Relaxed surfaces of MoNbSi4 (P4/mmm)

Miller indices refer to the conventional cell with roughly a = 3.2 Å, c = 8.0 Å. A slab's termination, or an adsorbate's site, needn't be the most stable one. Unless it was free, the lattice is the bulk crystal's, which may come from another functional.

A (110) slab (4 Mo, 4 Nb and 16 Si atoms), relaxed in RPBE:
24
Lattice="4.6107 0 0 0 8.1069 0 0 0 21.6961" pbc="T T F"
Nb 0 4.053 7.331
Si 2.305 2.643 7.377
Si 2.305 5.464 7.377
Mo 2.305 0 7.53
Si 0 1.265 7.463
Si 0 6.842 7.463
Mo 0 0 9.74
Si 2.305 1.327 9.694
Si 0 2.699 9.658
Nb 2.305 4.053 9.67
Si 0 5.408 9.658
Si 2.305 6.78 9.694
Mo 2.305 0 11.956
Si 0 1.327 12.002
Si 2.305 2.699 12.038
Nb 0 4.053 12.026
Si 2.305 5.408 12.038
Si 0 6.78 12.002
Mo 0 0 14.166
Si 2.305 1.265 14.233
Si 2.305 6.842 14.233
Si 0 2.643 14.319
Si 0 5.464 14.319
Nb 2.305 4.053 14.365

A (110) slab with H added as an adsorbate (1 H, 8 Mo, 8 Nb and 32 Si atoms), relaxed in RPBE with the first 24 atoms held:
49
Lattice="-9.2215 0 0 -4.6107 -8.1069 0 0 0 21.6961" pbc="T T F"
Si -11.527 -5.464 6.127
Si -6.916 -5.464 6.127
Nb -9.221 -4.053 6.081
Nb -4.611 -4.053 6.081
Si -6.916 -2.643 6.127
Si -2.305 -2.643 6.127
Si -9.221 -6.842 6.213
Si -4.611 -6.842 6.213
Si -9.221 -1.265 6.213
Si -4.611 -1.265 6.213
Mo -6.916 0 6.28
Mo -2.305 0 6.28
Si -11.527 -6.78 8.444
Si -6.916 -6.78 8.444
Si -9.221 -5.408 8.408
Si -4.611 -5.408 8.408
Nb -6.916 -4.053 8.42
Nb -2.305 -4.053 8.42
Si -9.221 -2.699 8.408
Si -4.611 -2.699 8.408
Si -6.916 -1.327 8.444
Si -2.305 -1.327 8.444
Mo -4.611 0 8.49
Mo 0 0 8.49
Si -4.613 -6.772 10.727
Si -9.214 -1.312 10.743
Si -4.61 -1.342 10.742
Mo -6.909 0.001 10.704
Mo -2.31 -0.002 10.695
Si -9.217 -6.79 10.753
Si -11.518 -5.422 10.8
Si -6.912 -5.41 10.784
Nb -9.222 -4.053 10.794
Nb -4.605 -4.064 10.801
Si -6.903 -2.703 10.785
Si -2.296 -2.693 10.777
Mo -4.619 -8.049 12.89
Mo -4.604 -0.059 12.908
Si -6.932 -6.883 12.982
Si -11.48 -6.848 13.008
Si -6.962 -1.252 12.976
Si -2.261 -1.278 12.968
Si -9.139 -5.558 13.093
Si -4.548 -5.388 13.13
Nb -11.387 -4.061 13.11
Nb -6.939 -4.016 13.112
Si -4.465 -2.661 13.064
Si -9.184 -2.519 13.085
H -5.559 -4.813 14.317

A (110) slab with H added as an adsorbate (1 H, 8 Mo, 8 Nb and 32 Si atoms), relaxed in RPBE with the first 24 atoms held:
49
Lattice="-9.2215 0 0 -4.6107 -8.1069 0 0 0 21.6961" pbc="T T F"
Si -11.527 -5.464 6.127
Si -6.916 -5.464 6.127
Nb -9.221 -4.053 6.081
Nb -4.611 -4.053 6.081
Si -6.916 -2.643 6.127
Si -2.305 -2.643 6.127
Si -9.221 -6.842 6.213
Si -4.611 -6.842 6.213
Si -9.221 -1.265 6.213
Si -4.611 -1.265 6.213
Mo -6.916 0 6.28
Mo -2.305 0 6.28
Si -11.527 -6.78 8.444
Si -6.916 -6.78 8.444
Si -9.221 -5.408 8.408
Si -4.611 -5.408 8.408
Nb -6.916 -4.053 8.42
Nb -2.305 -4.053 8.42
Si -9.221 -2.699 8.408
Si -4.611 -2.699 8.408
Si -6.916 -1.327 8.444
Si -2.305 -1.327 8.444
Mo -4.611 0 8.49
Mo 0 0 8.49
Si -9.221 -6.78 10.746
Si -4.611 -1.327 10.746
Mo -6.925 0 10.718
Mo -2.297 0 10.718
Si -4.611 -6.767 10.756
Si -11.529 -5.408 10.789
Si -6.914 -5.408 10.789
Nb -9.221 -4.059 10.762
Nb -4.611 -4.048 10.762
Si -6.918 -2.699 10.789
Si -2.303 -2.699 10.789
Si -9.221 -1.34 10.756
Mo -4.611 0 12.895
Si -11.525 -6.85 13.008
Si -6.918 -6.85 13.008
Si -6.914 -1.257 13.008
Si -2.308 -1.257 13.008
Mo 0 0 12.982
Si -9.221 -5.457 13.076
Si -4.611 -5.446 13.062
Nb -6.916 -4.053 13.109
Nb -2.305 -4.053 13.109
Si -9.221 -2.661 13.062
Si -4.611 -2.65 13.076
H 0 0 14.745

A (110) slab with H added as an adsorbate (1 H, 8 Mo, 8 Nb and 32 Si atoms), relaxed in RPBE with the first 24 atoms held:
49
Lattice="-9.2215 0 0 -4.6107 -8.1069 0 0 0 21.6961" pbc="T T F"
Si -11.527 -5.464 6.127
Si -6.916 -5.464 6.127
Nb -9.221 -4.053 6.081
Nb -4.611 -4.053 6.081
Si -6.916 -2.643 6.127
Si -2.305 -2.643 6.127
Si -9.221 -6.842 6.213
Si -4.611 -6.842 6.213
Si -9.221 -1.265 6.213
Si -4.611 -1.265 6.213
Mo -6.916 0 6.28
Mo -2.305 0 6.28
Si -11.527 -6.78 8.444
Si -6.916 -6.78 8.444
Si -9.221 -5.408 8.408
Si -4.611 -5.408 8.408
Nb -6.916 -4.053 8.42
Nb -2.305 -4.053 8.42
Si -9.221 -2.699 8.408
Si -4.611 -2.699 8.408
Si -6.916 -1.327 8.444
Si -2.305 -1.327 8.444
Mo -4.611 0 8.49
Mo 0 0 8.49
Mo -11.512 -8.105 10.701
Si -9.224 -6.757 10.74
Mo -2.308 -0.003 10.722
Si -4.613 -6.808 10.752
Si -11.539 -5.412 10.774
Si -6.917 -5.398 10.76
Nb -9.228 -4.056 10.772
Nb -4.615 -4.052 10.799
Si -6.922 -2.686 10.791
Si -2.309 -2.7 10.775
Si -9.222 -1.353 10.756
Si -4.608 -1.305 10.75
Mo -9.221 -8.014 12.913
Si -6.95 -6.752 12.918
Mo -9.253 -0.092 12.939
Si -11.586 -6.847 12.983
Si -2.36 -1.279 13.012
Si -6.92 -1.245 13.005
Si -4.637 -5.662 13.109
Si -9.275 -5.33 13.132
Nb -2.468 -4.054 13.085
Nb -6.799 -4.043 13.096
Si -4.654 -2.456 13.102
Si -9.244 -2.867 13.164
H -1.269 -0.527 14.241

A (110) slab with S added as an adsorbate (8 Mo, 8 Nb, 1 S and 32 Si atoms), relaxed in RPBE with the first 24 atoms held:
49
Lattice="-9.2215 0 0 -4.6107 -8.1069 0 0 0 21.6961" pbc="T T F"
Si -11.527 -5.464 6.127
Si -6.916 -5.464 6.127
Nb -9.221 -4.053 6.081
Nb -4.611 -4.053 6.081
Si -6.916 -2.643 6.127
Si -2.305 -2.643 6.127
Si -9.221 -6.842 6.213
Si -4.611 -6.842 6.213
Si -9.221 -1.265 6.213
Si -4.611 -1.265 6.213
Mo -6.916 0 6.28
Mo -2.305 0 6.28
Si -11.527 -6.78 8.444
Si -6.916 -6.78 8.444
Si -9.221 -5.408 8.408
Si -4.611 -5.408 8.408
Nb -6.916 -4.053 8.42
Nb -2.305 -4.053 8.42
Si -9.221 -2.699 8.408
Si -4.611 -2.699 8.408
Si -6.916 -1.327 8.444
Si -2.305 -1.327 8.444
Mo -4.611 0 8.49
Mo 0 0 8.49
Si -4.611 -6.805 10.709
Nb -9.222 -4.054 10.743
Si -4.611 -1.302 10.709
Mo -6.917 0 10.722
Mo -2.306 0 10.722
Si -9.222 -6.768 10.762
Si -11.519 -5.41 10.788
Si -6.925 -5.41 10.789
Nb -4.612 -4.053 10.807
Si -6.925 -2.697 10.789
Si -2.298 -2.697 10.788
Si -9.222 -1.339 10.761
Mo -9.222 -8.086 12.911
Mo -9.222 -0.022 12.91
Si -11.515 -6.847 13.015
Si -6.93 -6.847 13.015
Si -4.612 -5.574 12.981
Si -4.611 -2.534 12.981
Si -6.93 -1.26 13.015
Si -2.293 -1.26 13.015
Si -9.222 -5.376 13.078
Nb -6.889 -4.054 13.126
Nb -2.333 -4.054 13.125
Si -9.222 -2.732 13.078
S -4.611 -4.054 14.743

A (110) slab with S added as an adsorbate (8 Mo, 8 Nb, 1 S and 32 Si atoms), relaxed in RPBE with the first 24 atoms held:
49
Lattice="-9.2215 0 0 -4.6107 -8.1069 0 0 0 21.6961" pbc="T T F"
Si -11.527 -5.464 6.127
Si -6.916 -5.464 6.127
Nb -9.221 -4.053 6.081
Nb -4.611 -4.053 6.081
Si -6.916 -2.643 6.127
Si -2.305 -2.643 6.127
Si -9.221 -6.842 6.213
Si -4.611 -6.842 6.213
Si -9.221 -1.265 6.213
Si -4.611 -1.265 6.213
Mo -6.916 0 6.28
Mo -2.305 0 6.28
Si -11.527 -6.78 8.444
Si -6.916 -6.78 8.444
Si -9.221 -5.408 8.408
Si -4.611 -5.408 8.408
Nb -6.916 -4.053 8.42
Nb -2.305 -4.053 8.42
Si -9.221 -2.699 8.408
Si -4.611 -2.699 8.408
Si -6.916 -1.327 8.444
Si -2.305 -1.327 8.444
Mo -4.611 0 8.49
Mo 0 0 8.49
Si -11.527 -5.385 10.735
Si -6.916 -2.723 10.735
Mo -2.303 0 10.691
Si -9.21 -6.781 10.774
Si -4.62 -6.779 10.767
Si -6.921 -5.419 10.775
Nb -9.224 -4.051 10.76
Nb -4.613 -4.056 10.76
Si -2.31 -2.688 10.775
Si -9.23 -1.327 10.767
Si -4.599 -1.329 10.774
Mo -6.908 0 10.782
Mo -4.632 -8.106 12.928
Si -11.548 -6.68 12.949
Si -6.937 -1.428 12.949
Si -6.92 -6.845 12.965
Si -2.309 -1.262 12.965
Mo -4.623 -0.003 12.961
Si -9.247 -5.434 13.065
Si -4.638 -5.426 13.086
Nb -6.937 -4.081 13.078
Nb -2.318 -4.027 13.079
Si -9.249 -2.669 13.082
Si -4.637 -2.687 13.069
S -6.679 -0.001 14.698
